Relaxed structures: Fm-3m Al(100) on Im-3m Cr(100)

10 cells of Al(100) on 9 of Cr(100), with [021] along [010]; the film is strained by −0.5% and −0.5% in the plane and +0.7% along its normal. The learned potential PET-MAD placed the film on the substrate, for up to three pairs of terminations. DFT then relaxed up to 6 Å on each side of the interface, with the rest of the substrate held and the rest of the film rigid, and the same atoms of each slab alone.

The interface (Al60Cr72), relaxed in r2SCAN+rVV10:
132
Lattice="8.8523 0 0 0 8.8523 0 0 0 35.84" pbc="T T F"
Cr 1.475 1.475 6.66
Cr 4.426 1.475 6.66
Cr 7.377 1.475 6.66
Cr 1.475 4.426 6.66
Cr 4.426 4.426 6.66
Cr 7.377 4.426 6.66
Cr 1.475 7.377 6.66
Cr 4.426 7.377 6.66
Cr 7.377 7.377 6.66
Cr 0 0 8.135
Cr 2.951 0 8.135
Cr 5.902 0 8.135
Cr 0 2.951 8.135
Cr 2.951 2.951 8.135
Cr 5.902 2.951 8.135
Cr 0 5.902 8.135
Cr 2.951 5.902 8.135
Cr 5.902 5.902 8.135
Cr 1.475 1.475 9.611
Cr 4.426 1.475 9.611
Cr 7.377 1.475 9.611
Cr 1.475 4.426 9.611
Cr 4.426 4.426 9.611
Cr 7.377 4.426 9.611
Cr 1.475 7.377 9.611
Cr 4.426 7.377 9.611
Cr 7.377 7.377 9.611
Cr 0 0 11.086
Cr 2.951 0 11.086
Cr 5.902 0 11.086
Cr 0 2.951 11.086
Cr 2.951 2.951 11.086
Cr 5.902 2.951 11.086
Cr 0 5.902 11.086
Cr 2.951 5.902 11.086
Cr 5.902 5.902 11.086
Cr 1.474 1.475 12.564
Cr 4.426 1.475 12.559
Cr 7.378 1.475 12.564
Cr 1.473 4.428 12.572
Cr 4.426 4.428 12.564
Cr 7.379 4.428 12.572
Cr 1.473 7.375 12.572
Cr 4.426 7.376 12.564
Cr 7.379 7.375 12.572
Cr 0 2.952 14.038
Cr 2.949 2.951 14.031
Cr 5.902 2.952 14.031
Cr 2.949 5.901 14.038
Cr 5.903 5.902 14.038
Cr 0 8.851 14.038
Cr 2.95 8.851 14.031
Cr 5.903 8.851 14.031
Cr 0 5.901 14.066
Cr 1.48 1.474 15.533
Cr 4.426 1.475 15.514
Cr 7.373 1.477 15.533
Cr 4.425 4.422 15.533
Cr 4.428 7.381 15.533
Cr 1.472 4.428 15.561
Cr 7.378 4.429 15.561
Cr 1.474 7.374 15.56
Cr 7.38 7.375 15.561
Cr 2.981 0.029 16.948
Cr 5.873 0.03 16.949
Cr 2.98 2.92 16.948
Cr 5.871 2.921 16.949
Cr 8.851 0.019 16.953
Cr 0.001 2.931 16.953
Cr 2.97 5.902 16.953
Cr 5.883 5.9 16.953
Cr 0 5.901 17.074
Al 1.61 4.28 18.539
Al 7.232 4.292 18.54
Al 1.621 7.511 18.539
Al 7.243 7.522 18.541
Al 1.468 1.46 18.583
Al 7.386 1.491 18.584
Al 4.41 4.434 18.584
Al 4.442 7.368 18.584
Al 4.426 1.474 18.691
Al 0.002 5.901 19.711
Al 6.21 0.621 20.964
Al 0.004 1.473 21.045
Al 2.651 2.325 20.962
Al 5.284 3.253 20.961
Al 4.43 5.899 21.045
Al 3.579 8.546 20.965
Al 7.888 4.037 21.224
Al 1.866 4.93 21.224
Al 6.994 6.869 21.226
Al 0.974 7.761 21.226
Al 1.823 0.617 23.136
Al 4.432 1.474 23.087
Al 7.04 2.329 23.136
Al 0.881 3.208 23.127
Al 3.575 4.082 23.135
Al 6.166 5.023 23.127
Al 0.005 5.899 23.113
Al 2.696 6.775 23.127
Al 5.287 7.717 23.137
Al 7.982 8.591 23.127
Al 6.202 0.588 25.138
Al 0.005 1.473 25.138
Al 2.661 2.358 25.138
Al 5.316 3.244 25.138
Al 7.972 4.129 25.138
Al 1.776 5.014 25.138
Al 4.431 5.899 25.138
Al 7.087 6.785 25.138
Al 0.89 7.67 25.138
Al 3.546 8.555 25.138
Al 1.772 0.587 27.159
Al 4.428 1.472 27.159
Al 7.084 2.357 27.159
Al 0.887 3.243 27.159
Al 3.543 4.128 27.159
Al 6.199 5.013 27.159
Al 0.002 5.898 27.159
Al 2.658 6.783 27.159
Al 5.313 7.669 27.159
Al 7.969 8.554 27.159
Al 6.199 0.586 29.196
Al 0.003 1.471 29.196
Al 2.658 2.357 29.196
Al 5.314 3.242 29.196
Al 7.97 4.127 29.196
Al 1.773 5.012 29.196
Al 4.429 5.898 29.196
Al 7.084 6.783 29.196
Al 0.888 7.668 29.196
Al 3.543 8.553 29.196

The strained slab of Fm-3m Al(100) alone (Al60), relaxed in r2SCAN+rVV10:
60
Lattice="8.8523 0 0 0 8.8523 0 0 0 24" pbc="T T F"
Al 1.78 0.589 7.056
Al 4.435 1.474 7.056
Al 7.091 2.359 7.056
Al 0.894 3.245 7.056
Al 3.55 4.13 7.056
Al 6.206 5.015 7.056
Al 0.009 5.9 7.056
Al 2.665 6.786 7.056
Al 5.321 7.671 7.056
Al 7.976 8.556 7.056
Al 6.206 0.589 9.029
Al 0.009 1.474 9.029
Al 2.665 2.36 9.029
Al 5.321 3.245 9.029
Al 7.976 4.13 9.029
Al 1.78 5.015 9.029
Al 4.436 5.9 9.029
Al 7.091 6.786 9.029
Al 0.895 7.671 9.029
Al 3.55 8.556 9.029
Al 1.78 0.589 11.049
Al 4.436 1.474 11.049
Al 7.091 2.36 11.049
Al 0.895 3.245 11.049
Al 3.551 4.13 11.049
Al 6.206 5.015 11.049
Al 0.01 5.901 11.049
Al 2.665 6.786 11.049
Al 5.321 7.671 11.049
Al 7.977 8.556 11.049
Al 6.207 0.589 13.013
Al 0.01 1.474 13.013
Al 2.666 2.36 13.013
Al 5.321 3.245 13.013
Al 7.977 4.13 13.013
Al 1.78 5.015 13.013
Al 4.436 5.901 13.013
Al 7.092 6.786 13.013
Al 0.895 7.671 13.013
Al 3.551 8.556 13.013
Al 1.777 0.588 15.035
Al 4.433 1.473 15.035
Al 7.089 2.359 15.035
Al 0.892 3.244 15.035
Al 3.548 4.129 15.035
Al 6.203 5.014 15.035
Al 0.007 5.899 15.035
Al 2.663 6.785 15.035
Al 5.318 7.67 15.035
Al 7.974 8.555 15.035
Al 6.204 0.588 17.071
Al 0.007 1.473 17.071
Al 2.663 2.358 17.071
Al 5.319 3.243 17.071
Al 7.974 4.128 17.071
Al 1.778 5.014 17.071
Al 4.434 5.899 17.071
Al 7.089 6.784 17.071
Al 0.893 7.669 17.071
Al 3.548 8.555 17.071
